Relaxed structures: F-43m BN(110) on Pbam PbZrO3(100)

11 cells of BN(110) on 1 of PbZrO3(100), with [3-3-2] along [001]; the film is strained by −1.4% and −3.2% in the plane and +0.4% along its normal. The learned potential PET-MAD placed the film on the substrate, for up to three pairs of terminations. DFT then relaxed up to 6 Å on each side of the interface, with the rest of the substrate held and the rest of the film rigid, and the same atoms of each slab alone.

The interface (B121N121O84Pb28Zr28), relaxed in r2SCAN+rVV10:
382
Lattice="8.193 0 0 0 11.8044 0 0 0 50.4" pbc="T T F"
O 0.007 1.377 7.19
O 4.104 1.502 7.245
Zr 2.041 1.475 7.783
Zr 6.163 1.473 7.783
Pb 8.182 10.057 7.867
Pb 4.089 4.586 8.057
O 2.058 3.02 8.895
O 6.141 3.011 8.903
O 6.246 11.742 8.98
O 1.964 11.758 8.995
O 2.587 5.87 9.186
O 5.597 5.867 9.187
O 1.409 8.964 9.169
O 6.775 8.955 9.17
Pb 4.096 7.162 10.334
Pb 8.192 7.52 10.269
O 4.095 3.99 10.533
O 8.192 4.584 10.528
Zr 2.071 10.354 10.543
Zr 6.12 10.352 10.545
Zr 1.996 4.463 10.571
Zr 6.194 4.461 10.57
O 4.096 9.983 10.663
Pb 8.191 1.55 10.812
Pb 4.093 1.709 10.881
O 0 10.818 10.955
O 1.896 2.721 11.8
O 6.296 2.724 11.804
O 2.292 5.879 12.056
O 5.897 5.881 12.054
O 1.703 8.872 12.072
O 6.491 8.872 12.07
O 2.407 11.7 12.117
O 5.786 11.702 12.113
O 0 1.11 13.191
Pb 0 10.284 13.247
Pb 4.096 10.354 13.204
O 4.096 1.858 13.334
Zr 2.051 7.371 13.436
Zr 6.142 7.371 13.436
Zr 2.051 1.469 13.536
Zr 6.142 1.469 13.536
O 4.096 7.76 13.637
Pb 0 4.382 13.724
Pb 4.096 4.452 13.767
O 0 7.013 13.78
O 1.786 3.086 14.774
O 6.407 3.086 14.774
O 2.232 0 14.956
O 5.961 0 14.956
O 2.439 5.902 14.956
O 5.754 5.902 14.956
O 1.786 8.718 15.137
O 6.407 8.718 15.137
O 0 4.792 16.132
Pb 4.096 7.352 16.145
Pb 0 7.422 16.187
O 4.096 4.045 16.274
Zr 2.051 10.335 16.376
Zr 6.142 10.335 16.376
Zr 2.051 4.433 16.476
Zr 6.142 4.433 16.476
O 4.096 9.947 16.578
Pb 0 1.52 16.665
Pb 4.096 1.45 16.707
O 0 10.694 16.72
O 1.786 2.816 17.714
O 6.407 2.816 17.714
O 2.439 0 17.896
O 5.754 0 17.896
O 2.232 5.902 17.896
O 5.961 5.902 17.896
O 1.786 8.989 18.078
O 6.407 8.989 18.078
O 0 1.11 19.072
Pb 0 10.284 19.127
Pb 4.096 10.354 19.085
O 4.096 1.858 19.215
Zr 2.051 7.371 19.316
Zr 6.142 7.371 19.316
Zr 2.051 1.469 19.416
Zr 6.142 1.469 19.416
O 4.096 7.76 19.518
Pb 0 4.382 19.605
Pb 4.096 4.452 19.648
O 0 7.013 19.66
O 1.786 3.086 20.655
O 6.407 3.086 20.655
O 2.232 0 20.836
O 5.961 0 20.836
O 2.439 5.902 20.836
O 5.754 5.902 20.836
O 1.786 8.718 21.018
O 6.407 8.718 21.018
O 0 4.792 22.012
Pb 4.096 7.352 22.025
Pb 0 7.422 22.068
O 4.096 4.045 22.155
Zr 2.051 10.335 22.256
Zr 6.142 10.335 22.256
Zr 2.051 4.433 22.356
Zr 6.142 4.433 22.356
Pb 4.098 1.345 22.518
O 4.096 9.947 22.458
Pb 8.175 1.45 22.57
O 0.001 10.628 22.589
O 2.391 0.093 23.672
O 5.814 0.102 23.67
O 1.709 2.902 23.678
O 6.49 2.922 23.728
O 5.874 5.926 23.745
O 2.316 5.906 23.802
O 1.922 9.073 24.004
O 6.282 9.077 23.995
O 0.001 1.006 24.824
Pb 4.091 10.114 24.91
Pb 0.004 10.263 24.987
Zr 2.072 1.498 25.225
O 4.103 1.753 25.193
Zr 6.192 7.34 25.208
Zr 6.124 1.444 25.268
O 0.003 7.202 25.27
Zr 1.996 7.367 25.255
O 4.099 7.861 25.33
Pb 8.144 4.292 25.427
Pb 4.057 4.646 25.512
O 1.433 2.933 26.512
O 6.735 2.894 26.57
O 5.573 5.971 26.625
O 2.612 6.002 26.686
O 1.736 0.122 26.828
O 6.524 0.051 26.849
O 6.287 8.81 26.859
O 1.979 8.891 26.925
Pb 8.186 1.78 27.845
Pb 4.103 7.253 27.76
Zr 6.162 10.288 27.999
Zr 2.147 10.455 28.002
O 4.151 10.555 28.004
O 8.119 10.303 28.972
B 0.139 10.842 30.273
N 6.022 8.836 30.412
N 1.643 11.001 30.444
N 7.53 0.302 30.477
N 5.295 1.348 30.48
N 3.058 2.399 30.475
N 0.826 3.475 30.485
N 6.785 4.54 30.471
N 4.544 5.608 30.461
N 2.318 6.684 30.477
N 0.082 7.745 30.469
N 3.806 9.885 30.542
B 6.144 0.219 30.721
B 3.893 1.258 30.704
B 1.654 2.324 30.711
B 7.611 3.397 30.715
B 5.379 4.462 30.69
B 3.137 5.531 30.702
B 0.906 6.607 30.695
B 6.873 7.688 30.672
B 4.625 8.737 30.714
B 2.409 9.833 30.771
B 1.959 0.015 31.718
B 7.912 1.079 31.721
N 1.208 1.342 31.749
B 5.686 2.181 31.736
B 3.446 3.245 31.728
B 1.208 4.317 31.733
B 7.168 5.393 31.721
B 4.935 6.454 31.728
N 6.417 6.721 31.74
B 2.698 7.529 31.736
B 0.451 8.623 31.715
B 6.454 9.698 31.717
N 7.918 9.934 31.714
B 4.202 10.767 31.745
N 5.685 11.013 31.747
N 3.449 0.284 31.761
N 7.172 2.427 31.766
N 4.931 3.5 31.754
N 2.693 4.567 31.758
N 0.461 5.64 31.755
N 4.189 7.774 31.76
N 1.945 8.853 31.77
N 6.053 8.874 33.043
B 0.089 10.739 33.013
N 1.587 11.017 33.044
B 6.061 0.023 33.072
N 7.546 0.287 33.056
B 3.821 1.094 33.072
N 5.313 1.366 33.058
B 1.583 2.162 33.069
N 3.077 2.436 33.055
B 7.541 3.24 33.072
N 0.842 3.507 33.058
B 5.307 4.312 33.071
N 6.799 4.586 33.056
B 3.073 5.384 33.072
N 4.566 5.652 33.055
B 0.835 6.461 33.071
N 2.33 6.724 33.058
B 6.796 7.535 33.066
N 0.091 7.795 33.057
B 4.564 8.607 33.074
B 2.327 9.681 33.08
N 3.825 9.949 33.064
B 1.952 0.013 34.335
N 3.447 0.285 34.335
B 7.911 1.086 34.335
N 1.213 1.358 34.335
B 5.677 2.159 34.335
N 7.171 2.431 34.335
B 3.442 3.233 34.335
N 4.937 3.504 34.335
B 1.208 4.306 34.335
N 2.702 4.577 34.335
B 7.166 5.379 34.335
N 0.468 5.651 34.335
B 4.932 6.452 34.335
N 6.426 6.724 34.335
B 2.697 7.525 34.335
N 4.192 7.797 34.335
B 0.463 8.598 34.335
N 1.958 8.87 34.335
B 6.421 9.671 34.335
N 7.916 9.943 34.335
B 4.187 10.744 34.335
N 5.682 11.016 34.335
B 6.049 0.013 35.617
N 7.544 0.285 35.618
B 3.815 1.086 35.617
N 5.309 1.358 35.618
B 1.58 2.159 35.617
N 3.075 2.431 35.618
B 7.539 3.233 35.617
N 0.84 3.504 35.618
B 5.304 4.306 35.617
N 6.799 4.577 35.618
B 3.07 5.379 35.617
N 4.564 5.651 35.618
B 0.835 6.452 35.617
N 2.33 6.724 35.618
B 6.794 7.525 35.617
N 0.096 7.797 35.618
B 4.559 8.598 35.617
N 6.054 8.87 35.618
B 2.325 9.671 35.617
N 3.82 9.943 35.618
B 0.09 10.744 35.617
N 1.585 11.016 35.618
B 1.952 0.013 36.9
N 3.447 0.285 36.9
B 7.911 1.086 36.9
N 1.213 1.358 36.9
B 5.677 2.159 36.9
N 7.171 2.431 36.9
B 3.442 3.233 36.9
N 4.937 3.504 36.9
B 1.208 4.306 36.9
N 2.702 4.577 36.9
B 7.166 5.379 36.9
N 0.468 5.651 36.9
B 4.932 6.452 36.9
N 6.426 6.724 36.9
B 2.697 7.525 36.9
N 4.192 7.797 36.9
B 0.463 8.598 36.9
N 1.958 8.87 36.9
B 6.421 9.671 36.9
N 7.916 9.943 36.9
B 4.187 10.744 36.9
N 5.682 11.016 36.9
B 6.049 0.013 38.182
N 7.544 0.285 38.182
B 3.815 1.086 38.182
N 5.309 1.358 38.182
B 1.58 2.159 38.182
N 3.075 2.431 38.182
B 7.539 3.233 38.182
N 0.84 3.504 38.182
B 5.304 4.306 38.182
N 6.799 4.577 38.182
B 3.07 5.379 38.182
N 4.564 5.651 38.182
B 0.835 6.452 38.182
N 2.33 6.724 38.182
B 6.794 7.525 38.182
N 0.096 7.797 38.182
B 4.559 8.598 38.182
N 6.054 8.87 38.182
B 2.325 9.671 38.182
N 3.82 9.943 38.182
B 0.09 10.744 38.182
N 1.585 11.016 38.182
B 1.952 0.013 39.464
N 3.447 0.285 39.465
B 7.911 1.086 39.464
N 1.213 1.358 39.465
B 5.677 2.159 39.464
N 7.171 2.431 39.465
B 3.442 3.233 39.464
N 4.937 3.504 39.465
B 1.208 4.306 39.464
N 2.702 4.577 39.465
B 7.166 5.379 39.464
N 0.468 5.651 39.465
B 4.932 6.452 39.464
N 6.426 6.724 39.465
B 2.697 7.525 39.464
N 4.192 7.797 39.465
B 0.463 8.598 39.464
N 1.958 8.87 39.465
B 6.421 9.671 39.464
N 7.916 9.943 39.465
B 4.187 10.744 39.464
N 5.682 11.016 39.465
B 6.05 0.015 40.723
N 7.544 0.286 40.741
B 3.816 1.088 40.723
N 5.31 1.359 40.741
B 1.581 2.162 40.723
N 3.075 2.432 40.741
B 7.54 3.235 40.723
N 0.841 3.505 40.741
B 5.306 4.308 40.723
N 6.799 4.578 40.741
B 3.071 5.381 40.723
N 4.565 5.652 40.741
B 0.837 6.454 40.723
N 2.33 6.725 40.741
B 6.795 7.527 40.723
N 0.096 7.798 40.741
B 4.561 8.6 40.723
N 6.054 8.871 40.741
B 2.326 9.673 40.723
N 3.82 9.944 40.741
B 0.092 10.746 40.723
N 1.586 11.017 40.741
N 3.441 0.27 42.043
N 1.207 1.343 42.043
N 7.165 2.417 42.043
N 4.931 3.49 42.043
N 2.696 4.563 42.043
N 0.462 5.636 42.043
N 6.42 6.709 42.043
N 4.186 7.782 42.043
N 1.952 8.855 42.043
N 7.91 9.928 42.043
N 5.676 11.002 42.043
B 1.954 0.016 42.064
B 7.913 1.089 42.064
B 5.678 2.162 42.064
B 3.444 3.235 42.064
B 1.21 4.308 42.064
B 7.168 5.382 42.064
B 4.934 6.455 42.064
B 2.699 7.528 42.064
B 0.465 8.601 42.064
B 6.423 9.674 42.064
B 4.189 10.747 42.064
B 6.129 0.182 43.09
B 3.894 1.255 43.09
B 1.66 2.328 43.09
B 7.619 3.401 43.09
B 5.384 4.474 43.09
B 3.15 5.548 43.09
B 0.915 6.621 43.09
B 6.874 7.694 43.09
B 4.639 8.767 43.09
B 2.405 9.84 43.09
B 0.17 10.913 43.09
N 7.533 0.25 43.323
N 5.298 1.323 43.323
N 3.064 2.396 43.323
N 0.83 3.469 43.323
N 6.788 4.542 43.323
N 4.553 5.615 43.323
N 2.319 6.688 43.323
N 0.085 7.761 43.323
N 6.043 8.835 43.323
N 3.809 9.908 43.323
N 1.574 10.981 43.323
